Relaxed surfaces of Nb4SiSb2 (I4/mcm)

Miller indices refer to the conventional cell with roughly a = 10.4 Å, c = 4.9 Å. A slab's termination, or an adsorbate's site, needn't be the most stable one. Unless it was free, the lattice is the bulk crystal's, which may come from another functional.

A (110) slab (32 Nb, 16 Sb and 8 Si atoms), relaxed in r2SCAN:
56
Lattice="4.9211 0 0 0 14.7778 0 0 0 29.5578" pbc="T T F"
Sb 0 1.284 7.41
Sb 0 6.105 7.41
Nb 2.461 0.815 8.948
Nb 2.461 6.574 8.948
Nb 0 8.29 9.086
Nb 0 13.877 9.086
Sb 0 11.083 9.269
Sb 2.461 3.694 9.457
Nb 0 2.14 10.181
Nb 0 5.249 10.181
Nb 2.461 9.477 10.181
Nb 2.461 12.69 10.181
Si 1.237 0.027 11.11
Si 3.685 0.027 11.11
Si 1.237 7.362 11.11
Si 3.685 7.362 11.11
Nb 0 9.538 11.917
Nb 0 12.629 11.917
Nb 2.461 2.158 11.967
Nb 2.461 5.231 11.967
Sb 0 3.694 12.675
Sb 2.461 11.083 12.672
Nb 0 0.896 13.232
Nb 0 6.493 13.232
Nb 2.461 8.289 13.216
Nb 2.461 13.878 13.216
Sb 2.461 1.575 14.792
Sb 2.461 5.814 14.792
Sb 0 8.963 14.766
Sb 0 13.203 14.766
Nb 0 0.9 16.341
Nb 0 6.489 16.341
Nb 2.461 8.285 16.326
Nb 2.461 13.882 16.326
Sb 0 3.694 16.886
Sb 2.461 11.083 16.883
Nb 2.461 2.149 17.641
Nb 2.461 5.24 17.641
Nb 0 9.547 17.591
Nb 0 12.62 17.591
Si 1.224 7.416 18.448
Si 3.697 7.416 18.448
Si 1.224 14.751 18.448
Si 3.697 14.751 18.448
Nb 0 2.088 19.377
Nb 0 5.301 19.377
Nb 2.461 9.528 19.377
Nb 2.461 12.638 19.377
Sb 0 11.083 20.1
Sb 2.461 3.694 20.289
Nb 2.461 0.901 20.472
Nb 2.461 6.488 20.472
Nb 0 8.204 20.609
Nb 0 13.962 20.609
Sb 2.461 8.673 22.148
Sb 2.461 13.494 22.148

A (110) slab (16 Nb, 8 Sb and 4 Si atoms), relaxed in r2SCAN with the first 12 atoms held:
28
Lattice="4.9211 0 0 2.4606 7.3889 0 0 0 28.0005" pbc="T T F"
Si 1.23 0 11.084
Si 3.691 0 11.084
Nb 2.461 2.137 11.977
Nb 2.461 5.252 11.977
Sb 4.921 3.694 12.676
Nb 4.921 0.893 13.222
Nb 4.921 6.496 13.222
Sb 2.461 1.591 14.779
Sb 2.461 5.798 14.779
Nb 4.921 0.893 16.336
Nb 4.921 6.496 16.336
Sb 4.921 3.694 16.882
Sb 4.921 1.527 7.461
Sb 4.921 5.862 7.461
Nb 2.461 0.914 8.966
Nb 2.461 6.475 8.966
Sb 2.461 3.694 9.463
Nb 4.921 2.142 10.239
Nb 4.921 5.246 10.239
Nb 2.461 2.173 17.654
Nb 2.461 5.216 17.654
Si 1.23 0 18.411
Si 3.691 0 18.411
Nb 4.921 2.099 19.41
Nb 4.921 5.29 19.41
Sb 2.461 3.694 20.328
Nb 2.461 0.816 20.466
Nb 2.461 6.573 20.466
